Relaxed structures from a DFT study of one HF molecule in borophosphosilicate glass with three B and two P to 14 Si (modelled as Si28B6P4O75)

They can include metastable forms, forms that only their symmetry keeps from distorting, and reference structures, such as a clean host or a free molecule. Many lattices were held, and may come from another functional. Learned potentials proposed many of the starting structures, and made any amorphous part.

A cell of the film with one added HF (6 B, 1 F, 1 H, 75 O, 4 P and 28 Si atoms), relaxed in r2SCAN+rVV10:
115
Lattice="11.5217 0.0742 -0.0318 0.0749 11.6752 -0.374 -0.0308 -0.3733 11.58" pbc="T T T"
O 2.039 3.286 0.227
Si 8.489 8.068 0.208
O 3.744 10.355 0.22
O 6.298 10.992 0.228
O 4.172 7.648 0.272
Si 7.181 0.619 0.406
Si 0.295 0.695 0.441
Si 3.622 3.591 0.385
O 1.853 6.545 0.363
O 9.196 9.491 0.403
O 3.917 5.184 0.507
P 3.351 6.598 0.84
O 11.183 11.226 0.802
O 8.652 0.37 1.022
O 9.495 5.091 1.118
O 6.49 1.872 1.176
Si 4.992 10.718 1.151
Si 9.65 10.827 1.158
B 1.165 3.126 1.277
O 0.405 2.004 1.386
O 8.267 7.383 1.668
O 4.136 2.95 1.766
Si 5.264 1.897 2.233
O 1.108 4.086 2.246
O 4.561 0.443 2.3
Si 8.834 5.987 2.291
O 5.28 9.596 2.288
O 3.183 6.638 2.411
O 9.59 10.558 2.748
F 7.178 11.53 2.818
O 7.57 5.233 2.966
O 10.012 6.281 3.35
O 5.289 5.431 3.429
H 7.337 10.835 3.442
B 6.565 5.858 3.65
B 5.295 9.778 3.638
O 5.787 2.394 3.688
Si 3.784 5.874 3.728
Si 1.441 3.959 3.824
O 11.327 0.465 4.129
O 2.898 4.594 4.095
Si 10.298 11.023 4.117
O 1.542 2.397 4.197
O 6.45 9.487 4.348
O 4.215 10.302 4.27
O 6.813 6.925 4.452
O 0.343 4.769 4.678
Si 10.559 5.792 4.782
O 10.996 9.734 4.815
Si 0.947 1.143 5.008
O 3.663 6.909 5.004
P 5.647 2.052 5.203
Si 7.16 8.29 5.199
O 8.741 8.544 5.181
O 4.328 1.22 5.267
Si 3.706 11.467 5.25
O 2.07 0.054 5.373
O 9.123 -0.045 5.511
O 6.75 0.977 5.467
O 9.386 4.949 5.496
O 10.956 7.142 5.595
Si 10.263 8.598 5.711
O 5.703 3.197 6.09
O 8.79 2.483 6.234
Si 8.17 1.005 6.282
O 0.264 1.717 6.35
P 4.157 6.599 6.474
O 5.381 5.814 6.58
Si 9.221 3.95 6.762
O 6.727 8.335 6.756
O 3.98 11.048 6.771
O 4.365 8.017 7.108
O 2.912 5.96 7.182
O 10.329 9.048 7.254
O 1.8 3.593 7.396
Si 0.409 2.808 7.516
O 10.704 3.912 7.45
B 5.708 8.059 7.614
O 7.803 0.419 7.718
O 8.157 4.622 7.744
Si 2.753 4.647 8.157
O 6.023 10.671 8.411
O 10.759 -0.176 8.508
O 4.812 1.362 8.537
O 4.141 3.956 8.496
Si 10.2 10.018 8.514
Si 4.537 -0.23 8.572
Si 7.49 11.316 8.69
O 0.43 1.912 8.908
O 5.872 7.891 8.932
O 9.437 1.943 8.983
O 8.657 10.204 8.96
Si 4.994 2.806 9.231
Si 7.548 4.491 9.227
P 10.65 1.2 9.274
O 6.527 3.252 9.319
O 3.588 10.998 9.346
O 2.064 5.119 9.53
O 6.783 5.845 9.653
O 11.117 9.447 9.701
B 6.596 7.181 9.842
O 0.509 7.216 9.892
B 0.686 8.564 9.922
O 1.923 9.082 10.136
O 8.787 4.267 10.242
O 7.275 0.544 10.401
Si 1.048 5.845 10.533
Si 2.763 10.388 10.581
O 4.391 2.619 10.727
O 10.811 0.838 10.761
O 11.332 4.924 10.807
O 7.106 7.843 10.926
O 9.468 6.72 10.973
Si 9.761 5.133 11.159
O 1.692 -0.115 11.46

A cell of the film with one added HF (6 B, 1 F, 1 H, 75 O, 4 P and 28 Si atoms), relaxed in r2SCAN+rVV10:
115
Lattice="11.5217 0.0742 -0.0318 0.0749 11.6752 -0.374 -0.0308 -0.3733 11.58" pbc="T T T"
O 2.121 3.412 0.248
O 5.832 11.068 0.206
Si 8.666 8.028 0.292
Si 6.92 0.514 0.368
Si 0.059 0.927 0.42
Si 3.691 3.779 0.418
O 1.878 6.676 0.437
O 4.148 7.871 0.364
O 3.976 5.378 0.52
O 3.256 10.61 0.454
O 9.572 9.325 0.612
O 8.346 0.054 0.931
P 3.377 6.768 0.905
O 10.993 11.499 0.866
O 9.561 4.916 1.086
O 6.443 1.825 1.223
Si 9.557 10.815 1.224
O 0.317 2.255 1.303
B 1.198 3.29 1.259
Si 4.613 10.879 1.264
O 8.287 7.189 1.64
O 4.205 3.16 1.808
F 7.321 9.561 1.771
Si 5.232 2.022 2.28
O 1.21 4.206 2.273
Si 8.885 5.807 2.255
O 4.431 0.627 2.446
O 4.792 9.792 2.445
O 3.243 6.743 2.48
H 7.073 9.192 2.626
O 9.445 10.832 2.836
O 7.618 5.047 2.931
O 10.07 6.175 3.285
O 5.379 5.553 3.446
O 5.75 2.519 3.737
B 6.707 5.732 3.695
B 5.182 9.697 3.737
Si 1.532 4.048 3.849
Si 3.87 5.958 3.773
O 6.354 9 4
O 3.001 4.66 4.134
O 11.327 0.573 4.19
O 1.579 2.479 4.207
Si 10.302 11.118 4.162
O 7.157 6.636 4.607
O 0.455 4.867 4.717
O 11.02 9.754 4.691
Si 10.606 5.801 4.755
O 4.498 10.229 4.773
Si 1.045 1.175 4.987
O 2.2 0.054 5.103
O 3.735 6.985 5.061
Si 7.203 8.147 5.125
O 8.724 8.645 5.058
O 6.937 0.925 5.16
P 5.793 2.007 5.208
O 4.478 1.193 5.385
Si 3.731 11.508 5.363
O 9.461 4.921 5.456
O 10.909 7.194 5.53
Si 10.245 8.664 5.61
O 9.263 -0.069 5.744
O 8.826 2.475 6.147
O 5.988 3.039 6.211
Si 8.181 1.009 6.258
O 0.548 1.633 6.452
P 4.203 6.599 6.527
O 5.403 5.771 6.56
O 6.706 8.389 6.632
Si 9.278 3.917 6.709
O 3.616 11.282 6.948
O 10.292 9.143 7.147
O 2.939 5.961 7.198
O 4.43 7.969 7.253
O 10.77 3.847 7.366
O 7.516 0.518 7.632
Si 0.482 2.774 7.577
O 1.847 3.604 7.585
B 5.807 8.091 7.614
O 8.239 4.615 7.705
Si 2.823 4.695 8.244
O 5.84 10.669 8.315
O 4.239 4.029 8.515
Si 10.091 10.031 8.459
O 10.759 -0.181 8.641
Si 7.308 11.339 8.592
Si 4.381 -0.142 8.678
O 4.791 1.422 8.678
O 9.325 1.894 8.755
O 8.525 10.267 8.787
O 6.153 7.935 8.894
O 0.325 1.944 8.998
Si 7.688 4.499 9.211
P 10.519 1.24 9.266
Si 5.073 2.887 9.284
O 6.616 3.305 9.346
O 3.538 11.086 9.539
O 2.219 5.235 9.631
O 7.016 5.891 9.688
O 10.879 9.32 9.663
B 6.866 7.242 9.825
O 0.526 7.223 9.907
B 0.537 8.583 9.921
O 1.711 9.237 10.135
O 8.973 4.22 10.161
O 7.062 0.471 10.37
Si 1.123 5.904 10.594
Si 2.494 10.554 10.637
O 10.48 1.052 10.8
O 4.495 2.796 10.797
O 11.477 4.894 10.856
O 7.387 7.945 10.879
O 9.609 6.642 11.051
Si 9.888 5.056 11.167
O 1.372 0.079 11.279

A cell of the film with one added HF (6 B, 1 F, 1 H, 75 O, 4 P and 28 Si atoms), relaxed in r2SCAN+rVV10:
115
Lattice="11.4951 -0.2187 0.25 -0.2227 11.9696 -0.2084 0.2532 -0.2089 11.893" pbc="T T T"
B 1.713 1.511 0.119
O 1.942 2.841 0.321
O 4.74 7.12 0.295
O 6.51 5.257 0.504
O 3.925 4.612 0.636
O 5.236 9.627 0.935
O 11.293 10.023 0.876
O 1.006 0.756 1.024
Si 5.04 5.713 1.027
O 4.571 1.407 1.112
O 8.585 3.739 1.205
Si 2.693 3.821 1.356
Si 0.607 11.317 1.563
O 2.03 10.719 2.03
O 1.701 4.817 2.119
B 4.404 2.046 2.331
O 6.367 11.609 2.314
Si 5.669 10.162 2.391
O 7.833 1.769 2.509
O 3.398 2.914 2.523
P 8.462 3.196 2.647
O 5.078 5.914 2.62
O 9.981 2.839 2.919
O 6.741 9.167 3.113
O 11.155 11.222 3.105
Si 6.663 1.002 3.345
O 5.286 1.824 3.341
O 4.35 10.377 3.271
O 8.627 10.55 3.54
Si 2.781 10.645 3.473
O 7.776 4.04 3.611
Si 1.452 5.402 3.589
O 1.917 6.951 3.602
B 7.964 9.35 3.714
O 0.556 2.371 3.906
O 11.364 5.16 4.133
Si 9.933 11.312 4.118
Si 5.147 6.312 4.18
P 10.614 2.278 4.279
O 2.752 0.105 4.406
O 4.29 7.679 4.422
O 2.224 9.41 4.351
O 9.819 0.948 4.539
O 8.526 8.368 4.477
Si 2.698 7.899 4.645
O 6.644 6.562 4.658
O 2.213 4.622 4.784
O 7.067 0.841 4.919
O 4.532 5.13 5.085
O 9.131 5.86 5.177
O 10.041 3.272 5.35
Si 8.038 7.024 5.267
Si 10.387 4.907 5.377
B 3.386 4.516 5.485
O 10.28 10.683 5.559
B 2.727 0.363 5.75
O 2.33 7.486 6.159
P 6.305 0.843 6.298
O 2.181 1.496 6.269
O 5.857 11.277 6.33
O 5.081 1.618 6.351
O 2.926 11.318 6.373
O 3.399 3.836 6.661
O 11.075 5.216 6.79
O 7.896 7.398 6.834
O 8.078 10.173 7.036
Si 9.604 10.731 7.024
O 7.4 1.267 7.327
Si 2.402 2.73 7.286
Si 6.519 10.323 7.471
O 0.953 3.411 7.576
O 5.62 9.002 7.597
O 9.826 0.327 7.684
B 2.622 11.358 7.696
Si 0.385 4.892 7.845
Si 2.174 7.355 7.754
O 10.476 9.803 8.004
O 1.588 5.917 8.149
O 1.336 11.101 8.086
O 1.112 8.478 8.226
Si 8.719 1.331 8.299
Si 7.758 6.836 8.331
O 9.164 2.858 8.386
O 8.396 5.366 8.39
O 3.607 7.559 8.47
Si 0.401 9.878 8.496
O 3.545 11.725 8.626
O 2.961 2.243 8.726
O 6.187 6.771 8.767
Si 5.113 7.996 8.784
O 6.442 11.025 8.908
Si 9.234 4.256 9.202
O 10.793 4.661 9.306
O 8.538 7.87 9.33
Si 3.495 1.099 9.714
O 8.408 0.806 9.805
O 0.088 10.006 10.095
Si 7.375 11.475 10.135
O 5.192 8.693 10.258
O 4.889 1.532 10.39
O 8.356 10.254 10.544
O 8.559 4.131 10.65
Si 8.529 8.651 10.745
O 2.412 0.708 10.866
F 1.899 5.595 11.206
H 1.485 6.454 11.294
O 0.865 7.934 11.362
O 6.657 -0.057 11.568
O 9.929 8.407 11.552
P 11.435 8.84 11.573
Si 5.777 1.298 11.708
O 7.348 8.05 11.656
Si 5.732 8.26 11.731
O 6.795 2.525 11.833
Si 7.7 3.831 11.956

A cell of the film with one added HF (6 B, 1 F, 1 H, 75 O, 4 P and 28 Si atoms), relaxed in r2SCAN+rVV10:
115
Lattice="11.4951 -0.2187 0.25 -0.2227 11.9696 -0.2084 0.2532 -0.2089 11.893" pbc="T T T"
B 1.706 1.53 0.121
O 4.72 7.087 0.244
O 1.938 2.861 0.349
O 6.506 5.228 0.507
O 3.915 4.613 0.655
O 5.24 9.614 0.921
O 11.266 10.046 0.891
O 1.002 0.768 1.017
Si 5.047 5.716 1.022
O 4.56 1.428 1.11
O 8.601 3.743 1.218
Si 2.709 3.803 1.401
Si 0.598 11.337 1.569
O 1.717 4.835 2.116
O 2.009 10.746 2.06
B 4.422 2.046 2.341
O 6.363 11.61 2.278
Si 5.668 10.16 2.368
O 7.878 1.747 2.501
O 3.406 2.902 2.565
O 5.094 5.959 2.61
P 8.477 3.186 2.656
O 9.999 2.854 2.94
O 6.745 9.183 3.11
O 11.137 11.266 3.102
Si 6.691 0.991 3.324
O 5.327 1.836 3.326
O 4.353 10.376 3.255
Si 2.789 10.654 3.481
O 7.766 4.008 3.621
Si 1.467 5.424 3.59
O 1.931 6.97 3.603
O 8.615 10.586 3.554
B 7.96 9.379 3.719
O 0.57 2.387 3.933
O 11.382 5.174 4.13
Si 9.927 11.338 4.129
Si 5.163 6.331 4.178
P 10.627 2.297 4.304
O 2.792 0.11 4.432
O 4.297 7.686 4.449
O 2.236 9.421 4.365
O 8.531 8.399 4.481
O 9.827 0.975 4.577
O 6.657 6.586 4.668
Si 2.705 7.911 4.661
O 2.234 4.638 4.774
O 7.085 0.826 4.898
O 4.558 5.126 5.058
O 9.145 5.879 5.134
Si 8.057 7.047 5.263
O 10.057 3.302 5.367
Si 10.399 4.936 5.372
B 3.412 4.52 5.465
O 10.289 10.69 5.558
B 2.745 0.347 5.777
O 2.317 7.487 6.169
P 6.321 0.82 6.273
O 2.208 1.484 6.301
O 5.096 1.595 6.334
O 5.872 11.251 6.286
O 2.891 11.281 6.399
O 3.424 3.84 6.641
O 11.079 5.267 6.788
O 7.959 7.393 6.838
O 8.092 10.163 7.037
Si 9.62 10.715 7.026
O 7.418 1.236 7.304
Si 2.415 2.751 7.275
Si 6.524 10.302 7.437
O 0.958 3.435 7.519
O 5.641 8.967 7.539
O 9.843 0.304 7.71
B 2.612 11.372 7.728
Si 0.386 4.906 7.826
Si 2.188 7.356 7.768
O 10.502 9.773 7.984
O 1.591 5.918 8.177
O 1.344 11.104 8.163
Si 8.717 1.298 8.305
Si 7.781 6.807 8.322
O 1.145 8.481 8.269
O 9.165 2.824 8.404
O 8.417 5.334 8.377
O 3.634 7.533 8.462
Si 0.403 9.869 8.523
O 2.952 2.32 8.742
O 6.198 6.723 8.7
Si 5.149 7.969 8.74
O 3.771 -0.165 8.82
O 6.406 11.017 8.864
Si 9.242 4.228 9.204
O 10.805 4.631 9.296
O 8.532 7.823 9.361
Si 3.487 1.161 9.715
O 8.377 0.769 9.802
Si 7.32 11.443 10.113
O 5.308 8.684 10.188
O 4.875 1.601 10.401
O 11.518 9.77 10.358
O 8.285 10.216 10.534
O 8.572 4.122 10.658
Si 8.473 8.619 10.768
O 2.397 0.757 10.854
O 0.769 7.912 11.403
O 6.592 -0.078 11.535
H 2.191 8.367 11.514
F 3.024 8.884 11.539
O 9.867 8.426 11.608
P 11.365 8.852 11.604
Si 5.766 1.305 11.704
O 7.315 8.002 11.688
Si 5.689 8.251 11.707
O 6.83 2.492 11.849
Si 7.715 3.814 11.965

A cell of the film with one added HF (6 B, 1 F, 1 H, 75 O, 4 P and 28 Si atoms), relaxed in r2SCAN+rVV10:
115
Lattice="11.4951 -0.2187 0.25 -0.2227 11.9696 -0.2084 0.2532 -0.2089 11.893" pbc="T T T"
B 1.685 1.578 0.122
O 4.852 7.034 0.168
O 1.955 2.903 0.331
O 6.57 5.179 0.58
H 1.818 8.128 0.584
O 3.948 4.61 0.655
O 5.254 9.57 0.931
O 11.233 10.138 0.888
O 0.948 0.856 1.027
Si 5.095 5.697 1.022
O 4.579 1.422 1.109
O 8.66 3.64 1.169
F 2.55 8.117 1.218
Si 2.73 3.825 1.403
Si 0.572 11.416 1.576
O 2.009 10.846 2.012
O 1.745 4.852 2.136
B 4.426 2.038 2.338
O 6.358 11.583 2.286
Si 5.657 10.136 2.379
O 7.87 1.716 2.506
O 3.41 2.895 2.556
P 8.504 3.142 2.625
O 5.094 5.98 2.599
O 10.011 2.782 2.945
O 6.728 9.165 3.135
O 11.135 11.285 3.13
O 4.329 10.372 3.235
Si 6.681 0.967 3.329
O 5.321 1.818 3.332
Si 2.767 10.672 3.439
O 7.802 4.019 3.547
Si 1.42 5.404 3.611
O 8.617 10.553 3.557
O 1.809 6.958 3.703
B 7.952 9.353 3.727
O 0.546 2.346 4.008
O 11.324 5.094 4.095
Si 9.917 11.312 4.15
Si 5.117 6.352 4.165
P 10.601 2.256 4.339
O 2.18 9.444 4.305
O 2.793 0.123 4.412
O 4.24 7.703 4.399
O 8.521 8.367 4.479
O 9.793 0.94 4.614
Si 2.654 7.942 4.646
O 6.606 6.593 4.683
O 2.181 4.611 4.8
O 7.072 0.804 4.903
O 4.498 5.149 5.037
O 9.1 5.851 5.15
Si 8.021 7.027 5.265
O 9.996 3.27 5.373
Si 10.354 4.9 5.356
B 3.374 4.52 5.467
O 10.28 10.656 5.575
B 2.764 0.356 5.756
O 2.337 7.592 6.192
P 6.318 0.819 6.283
O 2.216 1.481 6.296
O 5.099 1.603 6.343
O 5.865 11.255 6.316
O 2.951 11.3 6.373
O 3.423 3.838 6.643
O 11.071 5.24 6.753
O 7.914 7.391 6.836
Si 9.611 10.705 7.043
O 8.082 10.155 7.051
O 7.422 1.243 7.302
Si 2.418 2.743 7.275
O 0.962 3.428 7.526
Si 6.519 10.305 7.462
O 5.622 8.981 7.581
O 9.839 0.3 7.711
B 2.618 11.37 7.689
Si 0.387 4.906 7.797
Si 2.185 7.379 7.773
O 10.482 9.773 8.022
O 1.59 5.927 8.125
O 1.326 11.107 8.054
Si 8.724 1.313 8.296
Si 7.779 6.825 8.33
O 1.133 8.483 8.307
O 9.175 2.839 8.383
O 8.406 5.348 8.379
O 3.624 7.529 8.493
Si 0.411 9.888 8.514
O 2.957 2.298 8.74
O 3.737 -0.205 8.84
O 6.209 6.761 8.768
Si 5.131 7.983 8.782
O 6.424 11.018 8.892
Si 9.248 4.241 9.19
O 10.808 4.653 9.272
O 8.572 7.851 9.325
Si 3.472 1.137 9.721
O 8.383 0.803 9.8
O 0.114 10.07 10.111
Si 7.358 11.463 10.119
O 5.229 8.702 10.242
O 4.872 1.547 10.399
O 8.363 10.255 10.508
O 8.586 4.125 10.646
Si 8.558 8.657 10.726
O 2.376 0.767 10.871
O 0.908 8.045 11.456
O 9.965 8.437 11.532
O 6.63 -0.085 11.552
O 7.391 8.058 11.648
P 11.446 8.929 11.604
Si 5.778 1.287 11.699
Si 5.767 8.235 11.706
O 6.831 2.486 11.802
Si 7.75 3.778 11.957

A cell of the film with one added HF (6 B, 1 F, 1 H, 75 O, 4 P and 28 Si atoms), relaxed in r2SCAN+rVV10:
115
Lattice="11.4951 -0.2187 0.25 -0.2227 11.9696 -0.2084 0.2532 -0.2089 11.893" pbc="T T T"
B 1.704 1.527 0.161
O 6.498 2.689 0.162
O 4.716 7.088 0.232
O 1.923 2.851 0.428
O 6.518 5.243 0.394
O 3.92 4.61 0.665
O 0.034 10.115 0.665
O 1.024 0.717 1.038
Si 5.077 5.705 0.984
O 5.139 9.578 0.977
O 4.444 1.363 1.125
O 8.608 3.755 1.21
Si 2.723 3.811 1.441
Si 0.696 11.283 1.6
O 1.733 4.857 2.138
O 2.145 10.774 2.084
O 6.413 11.579 2.194
B 4.415 2.027 2.344
Si 5.698 10.146 2.379
O 7.954 1.711 2.464
O 3.447 2.929 2.606
P 8.517 3.164 2.634
O 5.196 5.946 2.569
O 10.048 2.847 2.903
O 6.787 9.157 3.081
O 11.21 11.152 3.124
Si 6.743 0.961 3.247
O 5.391 1.822 3.256
O 4.45 10.419 3.347
O 8.67 10.536 3.535
Si 2.876 10.677 3.531
O 7.803 3.95 3.626
Si 1.436 5.453 3.598
O 1.879 7.007 3.601
B 7.992 9.344 3.718
O 0.618 2.382 3.899
O 11.35 5.187 4.127
Si 5.178 6.305 4.14
Si 9.976 11.291 4.126
P 10.673 2.278 4.263
O 4.293 7.654 4.374
O 2.292 9.436 4.383
O 2.848 0.128 4.473
O 9.892 0.938 4.516
O 8.521 8.377 4.525
Si 2.716 7.907 4.646
O 6.637 6.577 4.715
O 7.115 0.767 4.823
O 2.195 4.681 4.798
O 4.542 5.089 4.979
O 9.104 5.84 5.166
O 10.087 3.263 5.336
Si 8.04 7.026 5.311
B 3.397 4.52 5.435
Si 10.374 4.907 5.369
O 10.275 10.682 5.588
B 2.808 0.349 5.82
P 6.317 0.769 6.177
O 5.068 1.511 6.197
O 2.363 7.46 6.155
O 5.901 11.197 6.207
O 2.232 1.461 6.356
O 2.942 11.271 6.434
O 3.437 3.833 6.608
O 11.036 5.249 6.792
O 7.941 7.375 6.887
O 8.087 10.144 7.098
Si 9.607 10.727 7.06
O 7.377 1.238 7.218
Si 2.417 2.77 7.27
Si 6.503 10.303 7.426
O 0.95 3.433 7.466
O 5.612 8.976 7.581
O 9.793 0.322 7.711
Si 2.184 7.334 7.749
Si 0.357 4.883 7.818
B 2.644 11.405 7.757
O 10.516 9.83 8.038
Si 8.659 1.348 8.236
O 1.555 5.912 8.161
O 1.151 8.485 8.211
O 1.386 11.106 8.193
O 9.123 2.872 8.262
Si 7.805 6.862 8.406
O 8.423 5.392 8.51
O 3.624 7.493 8.466
Si 0.437 9.873 8.53
O 3.779 -0.064 8.838
O 2.938 2.411 8.764
O 6.228 6.809 8.832
Si 5.112 7.991 8.789
O 6.31 11.094 8.804
Si 9.225 4.191 9.214
O 10.801 4.546 9.3
O 8.588 7.916 9.383
O 8.258 0.877 9.74
Si 3.463 1.251 9.737
Si 7.225 11.536 10.046
O 0.149 9.956 10.137
O 5.124 8.725 10.252
O 4.831 1.719 10.447
O 8.205 10.321 10.436
O 8.49 3.836 10.589
Si 8.458 8.752 10.761
O 2.372 0.805 10.861
O 0.423 7.698 11.308
O 6.497 -0.05 11.489
F 9.862 5.998 11.542
H 10.731 6.435 11.559
O 7.283 8.117 11.65
P 11.342 8.828 11.61
Si 5.689 1.326 11.749
Si 5.668 8.269 11.72
O 9.789 8.785 11.701
Si 7.702 3.77 11.964

A cell of the film with one added HF (6 B, 1 F, 1 H, 75 O, 4 P and 28 Si atoms), relaxed in r2SCAN+rVV10:
115
Lattice="11.4951 -0.2187 0.25 -0.2227 11.9696 -0.2084 0.2532 -0.2089 11.893" pbc="T T T"
B 1.679 1.495 0.114
O 4.774 7.096 0.24
O 1.906 2.819 0.375
O 3.871 4.617 0.591
O 6.486 5.208 0.551
O 5.295 9.583 0.935
O 11.16 9.983 0.875
O 0.952 0.708 0.979
Si 5.01 5.7 1.01
O 4.555 1.413 1.107
O 8.584 3.723 1.226
Si 2.694 3.8 1.382
Si 0.52 11.293 1.55
H 9.902 9.158 1.745
F 9.202 8.592 2.043
O 1.922 10.675 2.042
O 1.71 4.831 2.109
B 4.431 2.053 2.33
O 6.345 11.613 2.297
Si 5.66 10.159 2.393
O 7.889 1.727 2.517
O 3.429 2.926 2.543
O 4.965 5.916 2.6
P 8.478 3.172 2.667
O 10.005 2.855 2.935
O 11.038 11.218 3.068
O 6.703 9.205 3.189
O 4.293 10.393 3.194
Si 6.69 0.991 3.342
O 5.332 1.847 3.32
Si 2.734 10.647 3.455
O 7.772 3.985 3.642
Si 1.483 5.432 3.583
O 1.965 6.974 3.595
O 8.529 10.655 3.685
B 7.932 9.402 3.777
O 0.586 2.404 3.903
O 11.399 5.208 4.133
Si 5.147 6.332 4.149
Si 9.894 11.356 4.173
P 10.646 2.318 4.301
O 2.712 0.123 4.364
O 4.317 7.709 4.442
O 2.23 9.427 4.386
O 6.682 6.552 4.498
O 9.852 1.001 4.607
O 8.48 8.452 4.589
Si 2.722 7.916 4.663
O 2.255 4.642 4.764
O 7.073 0.848 4.921
O 4.567 5.169 5.104
O 9.151 5.911 5.139
Si 8.012 7.036 5.229
O 10.085 3.33 5.359
Si 10.407 4.968 5.366
B 3.419 4.549 5.485
O 10.314 10.712 5.592
B 2.728 0.413 5.703
O 2.185 1.551 6.219
O 2.344 7.474 6.169
P 6.302 0.843 6.292
O 5.075 1.616 6.331
O 5.866 11.275 6.322
O 2.974 11.394 6.332
O 3.415 3.875 6.666
O 11.079 5.286 6.789
O 7.759 7.308 6.795
O 8.084 10.159 7.042
Si 9.601 10.741 7.044
O 7.379 1.279 7.334
Si 2.404 2.765 7.262
Si 6.523 10.313 7.462
O 0.962 3.464 7.555
O 5.62 8.994 7.596
B 2.629 11.411 7.643
O 9.801 0.338 7.697
Si 0.371 4.936 7.84
Si 2.161 7.396 7.768
O 1.319 11.179 7.971
O 10.463 9.84 8.06
O 1.556 5.969 8.197
O 1.117 8.552 8.191
Si 8.693 1.336 8.313
Si 7.681 6.803 8.307
O 9.148 2.859 8.406
O 8.36 5.354 8.412
O 3.582 7.601 8.5
Si 0.427 9.96 8.479
O 3.525 11.729 8.618
O 2.949 2.25 8.701
O 6.121 6.734 8.776
Si 5.1 8.004 8.792
O 6.435 11.027 8.892
Si 9.215 4.257 9.219
O 8.456 7.902 9.23
O 10.776 4.668 9.298
Si 3.48 1.11 9.699
O 8.38 0.811 9.819
O 0.222 10.136 10.096
Si 7.356 11.466 10.13
O 5.232 8.71 10.256
O 4.869 1.54 10.388
O 8.349 10.254 10.534
O 8.558 4.134 10.677
Si 8.544 8.643 10.66
O 2.387 0.738 10.847
O 0.985 8.004 11.308
O 10.025 8.38 11.287
P 11.507 8.854 11.474
O 6.622 -0.08 11.558
O 7.404 8.016 11.612
Si 5.764 1.287 11.701
Si 5.788 8.239 11.713
O 6.804 2.496 11.832
Si 7.698 3.809 11.978

A cell of the film with one added HF (6 B, 1 F, 1 H, 75 O, 4 P and 28 Si atoms), relaxed in r2SCAN+rVV10:
115
Lattice="11.4951 -0.2187 0.25 -0.2227 11.9696 -0.2084 0.2532 -0.2089 11.893" pbc="T T T"
B 1.74 1.504 0.14
O 1.993 2.842 0.285
O 4.757 7.091 0.331
O 6.513 5.209 0.533
H 9.808 11.466 0.497
O 3.91 4.617 0.663
F 9.476 0.25 0.814
O 11.166 10.229 0.813
O 5.261 9.605 0.933
O 1.112 0.796 1.13
O 4.583 1.37 1.142
Si 5.058 5.688 1.065
O 8.573 3.654 1.178
Si 2.709 3.782 1.383
Si 0.609 11.338 1.599
O 1.978 10.612 2.037
O 1.687 4.773 2.114
B 4.393 1.988 2.366
Si 5.663 10.121 2.405
O 6.349 11.572 2.367
O 3.392 2.869 2.545
O 7.76 1.777 2.562
P 8.439 3.178 2.643
O 5.093 5.881 2.657
O 9.949 2.796 2.927
O 6.732 9.125 3.131
O 11.16 11.223 3.141
O 4.318 10.296 3.256
Si 6.633 0.964 3.397
O 5.231 1.746 3.404
O 8.628 10.507 3.528
Si 2.752 10.563 3.473
O 7.788 4.092 3.567
Si 1.447 5.349 3.596
O 1.924 6.892 3.621
B 7.96 9.313 3.721
O 0.523 2.344 3.921
O 11.361 5.112 4.141
Si 9.913 11.287 4.126
Si 5.151 6.272 4.22
P 10.579 2.246 4.286
O 2.725 0.035 4.388
O 2.208 9.347 4.384
O 4.285 7.632 4.465
O 8.524 8.337 4.49
O 9.785 0.918 4.557
O 6.642 6.53 4.712
Si 2.69 7.838 4.678
O 2.22 4.555 4.775
O 7.051 0.805 4.966
O 4.531 5.082 5.109
O 9.143 5.841 5.205
Si 8.044 7 5.295
O 10.007 3.244 5.357
Si 10.385 4.87 5.388
B 3.384 4.462 5.494
O 10.254 10.649 5.563
B 2.714 0.318 5.729
O 2.173 1.46 6.231
O 2.312 7.415 6.188
P 6.304 0.816 6.352
O 5.095 1.614 6.42
O 2.947 11.302 6.366
O 5.833 11.255 6.386
O 3.384 3.79 6.676
O 11.099 5.164 6.795
O 7.917 7.381 6.861
Si 9.593 10.672 7.033
O 8.058 10.14 7.05
Si 2.397 2.665 7.282
O 7.419 1.218 7.365
Si 6.509 10.293 7.512
O 0.952 3.348 7.595
O 5.614 8.967 7.624
O 9.841 0.259 7.727
B 2.599 11.291 7.678
Si 2.177 7.289 7.787
Si 0.389 4.833 7.855
O 10.46 9.698 7.973
O 1.299 11.024 8.007
O 1.596 5.847 8.194
Si 8.74 1.274 8.335
Si 7.778 6.788 8.346
O 1.116 8.409 8.268
O 9.187 2.802 8.405
O 8.409 5.311 8.369
O 3.62 7.488 8.485
Si 0.381 9.808 8.479
O 2.956 2.143 8.712
O 3.491 11.612 8.658
O 6.205 6.727 8.777
Si 5.122 7.945 8.8
O 6.451 10.987 8.953
Si 9.235 4.208 9.204
O 10.796 4.612 9.316
O 8.571 7.789 9.366
Si 3.463 1.005 9.723
O 8.425 0.763 9.841
O 0.049 9.992 10.065
Si 7.399 11.433 10.178
O 5.203 8.638 10.273
O 4.854 1.42 10.412
O 8.366 10.19 10.546
O 8.539 4.11 10.643
Si 8.55 8.593 10.767
O 2.361 0.666 10.879
O 0.946 8.076 11.533
O 6.672 -0.1 11.607
O 9.952 8.389 11.585
P 11.444 8.89 11.602
Si 5.77 1.241 11.72
O 7.364 7.997 11.676
Si 5.75 8.224 11.746
O 6.749 2.503 11.787
Si 7.686 3.781 11.947
